Relaxed structures: I4/mmm Nd2O2Te(103) on P-4m2 CdZnTe2(100) [zincblende (110)]

4 cells of Nd2O2Te(103) on 5 of CdZnTe2(100), with [010] along [011]; the film is strained by +3.9% and −4.9% in the plane and +0.7% along its normal. The learned potential PET-MAD placed the film on the substrate, for up to three pairs of terminations. DFT then relaxed up to 6 Å on each side of the interface, with the rest of the substrate held and the rest of the film rigid, and the same atoms of each slab alone.

The interface (25 Cd, 56 Nd, 56 O, 78 Te and 25 Zn atoms), relaxed in r2SCAN+rVV10:
240
Lattice="4.4305 6.3806 0 -13.2915 12.7613 0 0 0 56" pbc="T T F"
Te -0.002 1.645 6.94
Te -4.432 8.025 6.94
Te -0.002 8.025 6.94
Te -8.863 14.406 6.94
Te -4.432 14.406 6.94
Zn -2.218 2.778 7.729
Zn -6.649 9.159 7.729
Zn -2.218 9.159 7.729
Zn -11.079 15.539 7.729
Zn -6.649 15.539 7.729
Cd 0.002 0.088 9.284
Cd -4.429 6.468 9.284
Cd 0.002 6.468 9.284
Cd -8.86 12.849 9.284
Cd -4.429 12.849 9.284
Te -2.216 4.718 9.454
Te 2.215 4.718 9.454
Te -11.077 11.098 9.454
Te -6.646 11.098 9.454
Te -2.216 11.098 9.454
Te 0 1.727 11.609
Zn -2.215 3.19 11.609
Zn 2.215 3.19 11.609
Te -4.43 8.108 11.609
Te 0 8.108 11.609
Zn -6.646 9.571 11.609
Zn -2.215 9.571 11.609
Te -8.861 14.489 11.609
Te -4.431 14.489 11.609
Zn -6.646 15.952 11.609
Cd 0 0 13.824
Te -2.215 4.653 13.824
Te 2.215 4.653 13.824
Cd -4.431 6.381 13.824
Cd 0 6.381 13.824
Te -11.076 11.034 13.824
Te -6.646 11.034 13.824
Te -2.215 11.034 13.824
Cd -8.861 12.761 13.824
Cd -4.43 12.761 13.824
Te 0 1.727 16.039
Zn -2.215 3.19 16.039
Zn 2.215 3.19 16.039
Te -4.43 8.108 16.039
Te 0 8.108 16.039
Zn -6.646 9.571 16.039
Zn -2.215 9.571 16.039
Te -8.861 14.489 16.039
Te -4.431 14.489 16.039
Zn -6.646 15.952 16.039
Cd 0 0 18.255
Te -2.215 4.653 18.255
Te 2.215 4.653 18.255
Cd -4.431 6.381 18.255
Cd 0 6.381 18.255
Te -11.076 11.034 18.255
Te -6.646 11.034 18.255
Te -2.215 11.034 18.255
Cd -8.861 12.761 18.255
Cd -4.43 12.761 18.255
Te 0 1.727 20.47
Zn -2.215 3.19 20.47
Zn 2.215 3.19 20.47
Te -4.43 8.108 20.47
Te 0 8.108 20.47
Zn -6.646 9.571 20.47
Zn -2.215 9.571 20.47
Te -8.861 14.489 20.47
Te -4.431 14.489 20.47
Zn -6.646 15.952 20.47
Te 2.223 4.663 22.645
Te -6.593 11.067 22.64
Te -2.27 4.656 22.653
Cd -4.495 6.391 22.681
Cd -0.024 6.351 22.657
Te -11.017 11.047 22.675
Te -2.266 11.025 22.694
Cd -13.248 12.726 22.672
Cd -8.805 12.783 22.707
Cd -4.437 12.895 22.831
Zn -2.191 3.058 24.747
Zn -2.243 9.441 24.824
Zn -10.947 15.935 24.813
Te 0.052 1.72 24.856
Te -4.53 8.126 24.914
Zn -6.758 9.765 24.912
Te -8.732 14.517 24.918
Te 0.008 7.985 24.954
Zn -6.621 16.124 24.996
Te -4.45 14.566 25.115
Cd -4.417 5.848 26.438
Cd 0.147 5.742 26.622
Te -2.188 4.368 27.015
Te -2.313 10.872 27.026
Te 2.442 4.326 27.133
Te -11.189 11.39 27.08
Cd -8.737 12.727 27.054
Cd 4.144 6.631 27.207
Te -6.58 11.011 27.164
Cd -4.362 12.821 27.42
O -8.862 12.916 29.353
O -2.275 6.536 29.575
O 0.006 9.584 29.663
O -6.615 15.812 29.678
Te -0.828 1.189 29.849
Te -7.656 7.621 29.826
Nd -9.257 10.688 30.056
Nd -10.798 14.093 30.182
Nd -8.458 17.189 30.167
Nd -2.604 4.383 30.288
Nd -4.129 7.748 30.273
Nd -1.85 10.87 30.269
Nd -0.458 7.544 30.46
Nd -7.058 13.818 30.464
Te 0.985 4.592 30.574
Te -5.498 10.876 30.588
O -11.04 11.948 30.944
O -4.462 5.627 31.048
O -8.942 15.124 31.03
O -2.293 8.807 31.119
O -11.23 14.348 32.441
O -8.955 17.534 32.436
O -4.596 7.991 32.508
O -2.32 11.186 32.546
Te 1.08 9.105 33.144
Te -5.609 15.518 33.144
Nd 0.18 2.862 33.201
Nd 2.424 6.011 33.185
Nd -6.488 9.266 33.209
Nd -4.233 12.417 33.2
Nd -11.544 12.238 33.28
Te -7.988 12.395 33.311
Nd -9.372 15.434 33.309
Nd -4.904 5.89 33.36
Te -1.354 6.057 33.364
Nd -2.744 9.084 33.383
O -0.13 0.713 34.004
O 2.073 3.905 34.037
O -6.793 7.126 34.023
O -4.599 10.306 34.06
O -0.291 3.149 35.474
O 1.924 6.34 35.474
O -6.937 9.53 35.474
O -4.722 12.72 35.474
Nd -2.23 4.449 36.173
Te -3.637 7.497 36.23
Nd -0.014 7.639 36.173
Te -1.422 10.688 36.23
Nd -8.875 10.83 36.173
Te -10.283 13.878 36.23
Nd -6.66 14.02 36.173
Te -8.068 17.068 36.23
Nd -0.619 0.978 36.285
Nd 1.596 4.168 36.285
Nd -7.265 7.358 36.285
Nd -5.05 10.549 36.285
O -0.339 5.472 36.989
O 1.877 8.662 36.989
O -6.984 11.852 36.989
O -4.769 15.043 36.989
O -2.726 4.652 38.438
O -0.511 7.842 38.438
O -9.372 11.032 38.438
O -7.156 14.223 38.438
Nd -4.664 5.952 39.137
Nd -2.449 9.142 39.137
Nd -11.31 12.332 39.137
Nd -9.095 15.523 39.137
Te 0.574 2.619 39.194
Nd -0.838 5.671 39.249
Te 2.789 5.809 39.194
Nd 1.377 8.861 39.249
Te -6.072 9 39.194
Nd -7.484 12.051 39.249
Te -3.857 12.19 39.194
Nd -5.269 15.242 39.249
O -2.773 6.974 39.953
O -0.558 10.165 39.953
O -9.419 13.355 39.953
O -7.204 16.545 39.953
O -5.16 6.154 41.402
O -2.945 9.345 41.402
O -11.806 12.535 41.402
O -9.591 15.725 41.402
Nd -0.453 1.074 42.101
Nd 1.762 4.264 42.101
Nd -7.099 7.454 42.101
Nd -4.883 10.645 42.101
Te -1.861 4.122 42.158
Nd -3.273 7.173 42.213
Te 0.355 7.312 42.158
Nd -1.058 10.364 42.213
Te -8.506 10.502 42.158
Nd -9.919 13.554 42.213
Te -6.291 13.693 42.158
Nd -7.703 16.744 42.213
O 1.438 2.096 42.917
O 3.653 5.286 42.917
O -5.208 8.477 42.917
O -2.992 11.667 42.917
O -0.902 1.303 44.415
O 1.313 4.494 44.415
O -7.548 7.684 44.415
O -5.332 10.874 44.415
Nd -0.602 5.735 45.046
Nd 1.613 8.926 45.046
Nd -7.248 12.116 45.046
Nd -5.033 15.306 45.046
Te -4.229 5.635 45.21
Te -2.014 8.825 45.21
Te -10.875 12.015 45.21
Te -8.66 15.206 45.21
Nd 1.01 2.354 45.296
Nd 3.225 5.544 45.296
Nd -5.636 8.734 45.296
Nd -3.42 11.925 45.296
O -0.953 3.63 45.943
O 1.263 6.821 45.943
O -7.598 10.011 45.943
O -5.383 13.201 45.943
O -1.014 6.002 47.413
O 1.201 9.193 47.413
O -7.66 12.383 47.413
O -5.445 15.573 47.413
Te -0.031 0.74 48.196
Nd -1.337 3.868 48.21
Te 2.184 3.93 48.196
Te -6.677 7.12 48.196
Nd 0.878 7.058 48.21
Nd -2.9 7.264 48.151
Nd -7.983 10.248 48.21
Te -4.462 10.31 48.196
Nd -0.685 10.455 48.151
Nd -5.767 13.438 48.21
Nd -9.546 13.645 48.151
Nd -7.331 16.835 48.151
O -3.254 5.155 48.93
O -1.039 8.345 48.93
O -9.9 11.536 48.93
O -7.684 14.726 48.93

The strained slab of I4/mmm Nd2O2Te(103) alone (56 Nd, 56 O and 28 Te atoms), relaxed in r2SCAN+rVV10:
140
Lattice="4.4305 6.3806 0 -13.2915 12.7613 0 0 0 33.6" pbc="T T F"
O -2.233 6.382 7.158
O -0.018 9.572 7.158
O -8.879 12.763 7.158
O -6.663 15.954 7.158
Te -0.919 1.252 7.931
Te 1.296 4.443 7.931
Te -7.566 7.632 7.931
Nd -4.101 7.655 7.934
Te -5.351 10.823 7.931
Nd -1.886 10.845 7.934
Nd -10.746 14.036 7.934
Nd -8.531 17.226 7.935
Nd -2.619 4.279 7.959
Nd -0.404 7.47 7.959
Nd -9.264 10.661 7.959
Nd -7.049 13.851 7.959
O -4.441 5.529 8.696
O -2.226 8.72 8.695
O -11.086 11.911 8.696
O -8.871 15.101 8.696
O -4.497 7.905 10.155
O -2.282 11.096 10.155
O -11.142 14.286 10.155
O -8.927 17.477 10.155
Nd 0.225 2.795 10.771
Te -1.248 5.896 10.835
Nd 2.44 5.985 10.771
Te 0.966 9.085 10.835
Nd -6.421 9.175 10.771
Te -7.894 12.277 10.836
Nd -4.206 12.365 10.771
Te -5.679 15.465 10.835
Nd -4.878 5.812 11.002
Nd -2.663 9.002 11.002
Nd -11.523 12.193 11.002
Nd -9.308 15.383 11.002
O -0.111 0.668 11.644
O 2.104 3.858 11.644
O -6.757 7.048 11.644
O -4.542 10.239 11.644
O -0.257 3.081 13.081
O 1.958 6.271 13.081
O -6.903 9.462 13.081
O -4.688 12.652 13.081
Nd -2.196 4.381 13.779
Te -3.603 7.429 13.836
Nd 0.02 7.572 13.779
Te -1.388 10.62 13.836
Nd -8.841 10.762 13.779
Te -10.249 13.81 13.836
Nd -6.626 13.952 13.779
Te -8.034 17 13.836
Nd -0.585 0.91 13.892
Nd 1.63 4.1 13.892
Nd -7.231 7.29 13.892
Nd -5.016 10.481 13.892
O -0.305 5.404 14.595
O 1.911 8.594 14.595
O -6.95 11.784 14.595
O -4.735 14.974 14.595
O -2.692 4.584 16.044
O -0.477 7.774 16.044
O -9.338 10.964 16.044
O -7.122 14.155 16.044
Nd -4.63 5.884 16.743
Nd -2.415 9.074 16.743
Nd -11.276 12.264 16.743
Nd -9.061 15.455 16.743
Te 0.608 2.551 16.8
Te 2.823 5.742 16.8
Te -6.038 8.932 16.8
Te -3.823 12.122 16.8
Nd -0.804 5.603 16.856
Nd 1.411 8.793 16.856
Nd -7.45 11.983 16.856
Nd -5.235 15.173 16.856
O -2.739 6.906 17.559
O -0.524 10.097 17.559
O -9.385 13.287 17.559
O -7.17 16.477 17.559
O -5.127 6.086 19.009
O -2.911 9.277 19.009
O -11.772 12.467 19.009
O -9.557 15.657 19.009
Nd -0.419 1.006 19.707
Nd 1.796 4.196 19.707
Nd -7.065 7.386 19.707
Nd -4.849 10.577 19.707
Te -1.827 4.054 19.764
Nd -3.239 7.105 19.82
Te 0.389 7.244 19.764
Nd -1.024 10.296 19.82
Te -8.472 10.434 19.764
Nd -9.885 13.486 19.82
Te -6.257 13.625 19.764
Nd -7.669 16.676 19.82
O -5.174 8.409 20.523
O -2.958 11.599 20.523
O -11.819 14.789 20.523
O -9.604 17.98 20.523
O -0.868 1.235 22.021
O 1.347 4.426 22.021
O -7.514 7.616 22.021
O -5.298 10.806 22.021
Nd -0.569 5.667 22.652
Nd 1.647 8.858 22.652
Nd -7.214 12.048 22.652
Nd -4.999 15.238 22.652
Te -4.195 5.567 22.817
Te -1.98 8.757 22.817
Te -10.841 11.947 22.817
Te -8.626 15.138 22.817
Nd 1.044 2.286 22.902
Nd 3.259 5.476 22.902
Nd -5.602 8.666 22.902
Nd -3.386 11.857 22.902
O -0.919 3.562 23.549
O 1.297 6.753 23.549
O -7.564 9.943 23.549
O -5.349 13.133 23.549
O -0.98 5.934 25.019
O 1.235 9.125 25.019
O -7.626 12.315 25.019
O -5.411 15.505 25.019
Te 0.003 0.671 25.802
Nd -1.303 3.8 25.816
Te 2.218 3.862 25.802
Nd 0.913 6.99 25.816
Te -6.643 7.052 25.802
Nd -2.866 7.196 25.757
Nd -7.949 10.18 25.816
Te -4.428 10.242 25.802
Nd -0.651 10.387 25.757
Nd -5.733 13.37 25.816
Nd -9.512 13.577 25.757
Nd -7.297 16.767 25.757
O -3.22 5.087 26.536
O -1.005 8.277 26.536
O -9.866 11.468 26.536
O -7.65 14.658 26.536

The interface (25 Cd, 56 Nd, 56 O, 78 Te and 25 Zn atoms), relaxed in r2SCAN+rVV10:
240
Lattice="4.4305 6.3806 0 -13.2915 12.7613 0 0 0 56" pbc="T T F"
Te -2.219 4.465 6.983
Te 2.211 4.465 6.983
Te -11.08 10.846 6.983
Te -6.65 10.846 6.983
Te -2.219 10.846 6.983
Cd -4.434 5.92 7.702
Cd -0.004 5.92 7.702
Cd -8.865 12.3 7.702
Cd -4.434 12.3 7.702
Cd -8.865 18.681 7.702
Te -0.003 1.747 9.348
Zn -2.218 3.23 9.289
Zn 2.213 3.23 9.289
Te -4.433 8.128 9.348
Te -0.003 8.128 9.348
Zn -6.648 9.61 9.289
Zn -2.218 9.61 9.289
Te -8.864 14.508 9.348
Te -4.433 14.508 9.348
Zn -6.648 15.991 9.289
Cd 0 0 11.552
Te -2.215 4.653 11.552
Te 2.215 4.653 11.552
Cd -4.431 6.381 11.552
Cd 0 6.381 11.552
Te -11.076 11.034 11.552
Te -6.646 11.034 11.552
Te -2.215 11.034 11.552
Cd -8.861 12.761 11.552
Cd -4.43 12.761 11.552
Te 0 1.727 13.767
Zn -2.215 3.19 13.767
Zn 2.215 3.19 13.767
Te -4.43 8.108 13.767
Te 0 8.108 13.767
Zn -6.646 9.571 13.767
Zn -2.215 9.571 13.767
Te -8.861 14.489 13.767
Te -4.431 14.489 13.767
Zn -6.646 15.952 13.767
Cd 0 0 15.983
Te -2.215 4.653 15.983
Te 2.215 4.653 15.983
Cd -4.431 6.381 15.983
Cd 0 6.381 15.983
Te -11.076 11.034 15.983
Te -6.646 11.034 15.983
Te -2.215 11.034 15.983
Cd -8.861 12.761 15.983
Cd -4.43 12.761 15.983
Te 0 1.727 18.198
Zn -2.215 3.19 18.198
Zn 2.215 3.19 18.198
Te -4.43 8.108 18.198
Te 0 8.108 18.198
Zn -6.646 9.571 18.198
Zn -2.215 9.571 18.198
Te -8.861 14.489 18.198
Te -4.431 14.489 18.198
Zn -6.646 15.952 18.198
Cd 0 0 20.413
Te -2.215 4.653 20.413
Te 2.215 4.653 20.413
Cd -4.431 6.381 20.413
Cd 0 6.381 20.413
Te -11.076 11.034 20.413
Te -6.646 11.034 20.413
Te -2.215 11.034 20.413
Cd -8.861 12.761 20.413
Cd -4.43 12.761 20.413
Zn -2.158 3.141 22.606
Te -4.469 8.097 22.608
Te 0.028 8.09 22.596
Zn -6.698 9.545 22.581
Zn -2.211 9.499 22.553
Te -8.814 14.509 22.619
Te 0.066 1.703 22.672
Te -4.467 14.46 22.657
Zn -11.023 15.974 22.672
Zn -6.646 16.044 22.727
Cd -4.405 6.222 24.681
Te -2.167 4.628 24.79
Cd 0.103 6.31 24.752
Te -2.189 10.893 24.797
Te -6.742 11.047 24.772
Cd -4.426 12.591 24.77
Te 2.339 4.668 24.921
Cd -8.941 12.94 24.934
Cd 0.036 0.131 25.033
Te -11.052 11.099 24.995
Zn -6.579 9.006 26.339
Zn -2.089 8.883 26.467
Te -4.383 7.803 26.995
Te -4.393 14.269 27.017
Te -0.069 2.036 27.135
Zn -2.458 3.363 27.108
Te 0.156 7.787 27.1
Te -8.748 14.501 27.209
Zn -10.931 15.94 27.162
Zn -6.443 16.012 27.28
O 2.309 3.446 29.174
Te -2.871 4.425 29.537
Te -9.875 10.836 29.521
O -6.533 6.431 29.62
O -4.371 9.763 29.576
O -13.14 12.674 29.596
Nd -11.353 13.928 29.937
Nd 0.381 4.574 30.1
Nd 2.749 7.678 30.104
Nd -4.708 7.605 30.246
Nd -6.227 10.967 30.235
Nd -3.957 14.095 30.23
Nd -9.143 17.048 30.325
Nd -2.548 10.767 30.418
Te -1.111 7.814 30.578
Te -7.596 14.058 30.572
O 0.18 2.429 30.885
O 2.265 5.588 30.947
O -6.572 8.852 31.011
O -4.393 12.031 31.082
O -0.034 4.818 32.378
O 2.253 8.011 32.377
O -6.697 11.21 32.472
O -4.427 14.421 32.508
Te -5.417 5.937 33.087
Te -12.1 12.371 33.06
Nd -0.328 2.707 33.22
Nd 1.838 5.895 33.227
Nd -1.899 6.092 33.179
Nd 0.339 9.231 33.162
Nd -8.583 12.495 33.184
Nd -6.345 15.642 33.169
Nd -7.004 9.113 33.324
Te -3.446 9.295 33.344
Nd -4.845 12.312 33.34
Te -10.068 15.635 33.25
O -2.212 3.937 33.965
O 0 7.124 34.008
O -8.894 10.351 33.984
O -6.691 13.532 34.034
O -2.378 6.376 35.44
O -0.163 9.566 35.44
O -9.024 12.757 35.44
O -6.809 15.947 35.44
Nd -4.316 7.676 36.139
Nd -2.101 10.866 36.139
Nd -10.962 14.057 36.139
Nd -8.747 17.247 36.139
Te 0.922 4.344 36.196
Te 3.137 7.534 36.196
Te -5.724 10.724 36.196
Te -3.509 13.915 36.196
Nd -2.706 4.205 36.251
Nd -0.49 7.395 36.251
Nd -9.351 10.585 36.251
Nd -7.136 13.775 36.251
O -4.64 5.508 36.955
O -2.425 8.698 36.955
O -11.286 11.889 36.955
O -9.071 15.079 36.955
O -4.812 7.879 38.404
O -2.597 11.069 38.404
O -11.458 14.259 38.404
O -9.243 17.45 38.404
Nd -0.105 2.798 39.103
Nd 2.11 5.988 39.103
Nd -6.751 9.179 39.103
Nd -4.535 12.369 39.103
Nd -5.14 5.707 39.215
Te -1.513 5.846 39.16
Nd -2.925 8.898 39.215
Te 0.703 9.037 39.16
Nd -11.786 12.088 39.215
Te -8.158 12.227 39.16
Nd -9.571 15.278 39.215
Te -5.943 15.417 39.16
O -0.429 0.63 39.919
O 1.786 3.82 39.919
O -7.075 7.011 39.919
O -4.86 10.201 39.919
O -0.601 3.001 41.368
O 1.614 6.191 41.368
O -7.247 9.381 41.368
O -5.032 12.572 41.368
Nd -2.539 4.301 42.067
Te -3.947 7.349 42.124
Nd -0.324 7.491 42.067
Te -1.732 10.539 42.124
Nd -9.185 10.681 42.067
Te -10.593 13.729 42.124
Nd -6.97 13.872 42.067
Te -8.378 16.92 42.124
Nd 1.286 4.019 42.179
Nd 3.502 7.21 42.179
Nd -5.359 10.4 42.179
Nd -3.144 13.59 42.179
O -0.648 5.323 42.883
O 1.567 8.513 42.883
O -7.294 11.704 42.883
O -5.079 14.894 42.883
O -2.989 4.53 44.381
O -0.773 7.721 44.381
O -9.634 10.911 44.381
O -7.419 14.101 44.381
Nd -4.904 5.772 45.012
Nd -2.689 8.962 45.012
Nd -11.55 12.153 45.012
Nd -9.335 15.343 45.012
Te 0.33 2.481 45.176
Te 2.545 5.671 45.176
Te -6.316 8.862 45.176
Te -4.1 12.052 45.176
Nd -1.077 5.581 45.262
Nd 1.139 8.771 45.262
Nd -7.722 11.961 45.262
Nd -5.507 15.152 45.262
O -3.039 6.857 45.909
O -0.824 10.047 45.909
O -9.685 13.238 45.909
O -7.47 16.428 45.909
O -5.316 6.039 47.379
O -3.101 9.229 47.379
O -11.962 12.42 47.379
O -9.747 15.61 47.379
Nd -0.556 0.92 48.117
Nd 1.659 4.111 48.117
Nd -7.202 7.301 48.117
Nd -4.987 10.491 48.117
Te -2.118 3.966 48.162
Nd -3.423 7.095 48.176
Te 0.097 7.157 48.162
Te -8.764 10.347 48.162
Nd -1.208 10.285 48.176
Nd -10.069 13.475 48.176
Te -6.548 13.537 48.162
Nd -7.854 16.665 48.176
O 1.305 2.001 48.896
O 3.521 5.192 48.896
O -5.34 8.382 48.896
O -3.125 11.572 48.896
